Relaxed crystal structures

KGeSiH (P3m1), relaxed in r2SCAN:
{"group": "P3m1", "cell": {"a": 3.986, "c": 5.974}, "sites": [["K", "1a", 0, 0, 0], ["Si", "1b", "1/3", "2/3", 0.4389], ["Ge", "1c", "2/3", "1/3", 0.5747], ["H", "1b", "1/3", "2/3", 0.1805]]}

KSnGeH (P3m1), relaxed in r2SCAN:
{"group": "P3m1", "cell": {"a": 4.364, "c": 6.12}, "sites": [["K", "1a", 0, 0, 0], ["Ge", "1b", "1/3", "2/3", 0.3906], ["Sn", "1c", "2/3", "1/3", 0.5536], ["H", "1b", "1/3", "2/3", 0.1275]]}

CsGeSiH (P3m1), relaxed in r2SCAN:
{"group": "P3m1", "cell": {"a": 4.053, "c": 6.668}, "sites": [["Cs", "1a", 0, 0, 0], ["Si", "1b", "1/3", "2/3", 0.4477], ["Ge", "1c", "2/3", "1/3", 0.5648], ["H", "1b", "1/3", "2/3", 0.2174]]}

KGeSiH (P21/m), relaxed in r2SCAN:
{"group": "P2_1/m", "cell": {"a": 6.883, "b": 4.028, "c": 6.014, "beta": 87.65}, "sites": [["K", "2e", 0.7353, 0.25, -0.0189], ["Si", "2e", 0.0917, 0.25, 0.4566], ["Ge", "2e", 0.4185, 0.25, 0.5948], ["H", "2e", 0.0685, 0.25, 0.2025]]}

KGeSiH (C2/m), relaxed in r2SCAN:
{"group": "I2/m", "cell": {"a": 6.953, "b": 3.966, "c": 12.071, "beta": 91.69}, "sites": [["K", "4i", 0.0021, 0, 0.2385], ["Si", "4i", 0.3331, 0, 0.9744], ["Ge", "4i", 0.6716, 0, 0.5434], ["H", "4i", 0.3476, 0, 0.8468]]}

GeSiHI (P3m1), relaxed in r2SCAN:
{"group": "P3m1", "cell": {"a": 4.018, "c": 7.196}, "sites": [["I", "1b", "1/3", "2/3", 0], ["Si", "1b", "1/3", "2/3", 0.3416], ["Ge", "1c", "2/3", "1/3", 0.4407], ["H", "1c", "2/3", "1/3", 0.6547]]}

KGeSiH (Pmn21), relaxed in r2SCAN:
{"group": "Pmn2_1", "cell": {"a": 3.926, "b": 6.588, "c": 6.58}, "sites": [["K", "2a", 0, 0.6, 0.99], ["Si", "2a", 0, 0.0666, 0.7994], ["Ge", "2a", 0, 0.1099, 0.1703], ["H", "2a", 0, 0.2905, 0.727]]}

RbGeSiH (Pmn21), relaxed in r2SCAN:
{"group": "Pmn2_1", "cell": {"a": 3.953, "b": 6.919, "c": 6.664}, "sites": [["Rb", "2a", 0, 0.5981, 0.99], ["Si", "2a", 0, 0.0615, 0.8021], ["Ge", "2a", 0, 0.1029, 0.1695], ["H", "2a", 0, 0.2758, 0.735]]}

KGeSiH (P3m1), relaxed in r2SCAN:
{"group": "P3m1", "cell": {"a": 3.993, "c": 12.051}, "sites": [["K", "1a", 0, 0, 0], ["H", "1b", "1/3", "2/3", 0.0889], ["Si", "1b", "1/3", "2/3", 0.2172], ["Si", "1c", "2/3", "1/3", 0.2784], ["K", "1a", 0, 0, 0.4929], ["H", "1b", "1/3", "2/3", 0.5821], ["Ge", "1b", "1/3", "2/3", 0.7158], ["Ge", "1c", "2/3", "1/3", 0.7894]]}

KGeSiH (P3m1), relaxed in r2SCAN:
{"group": "P3m1", "cell": {"a": 3.991, "c": 18.028}, "sites": [["K", "1a", 0, 0, 0], ["H", "1b", "1/3", "2/3", 0.0596], ["Si", "1b", "1/3", "2/3", 0.1453], ["Si", "1c", "2/3", "1/3", 0.1861], ["K", "1a", 0, 0, 0.3296], ["H", "1b", "1/3", "2/3", 0.3895], ["Ge", "1b", "1/3", "2/3", 0.4788], ["Ge", "1c", "2/3", "1/3", 0.5281], ["K", "1a", 0, 0, 0.6689], ["H", "1b", "1/3", "2/3", 0.7282], ["Si", "1b", "1/3", "2/3", 0.8138], ["Ge", "1c", "2/3", "1/3", 0.8589]]}

KGeSiH (P63mc), relaxed in r2SCAN:
{"group": "P6_3mc", "cell": {"a": 3.974, "c": 12.244}, "sites": [["K", "2b", "1/3", "2/3", 0], ["H", "2a", 0, 0, 0.1015], ["Si", "2a", 0, 0, 0.2281], ["Ge", "2b", "1/3", "2/3", 0.2956]]}

KGeSiH (P-3m1), relaxed in r2SCAN:
{"group": "P-3m1", "cell": {"a": 3.985, "c": 11.948}, "sites": [["K", "1a", 0, 0, 0], ["K", "1b", 0, 0, 0.5], ["H", "2d", "1/3", "2/3", 0.0872], ["Si", "2d", "1/3", "2/3", 0.2166], ["Ge", "2d", "2/3", "1/3", 0.2846]]}
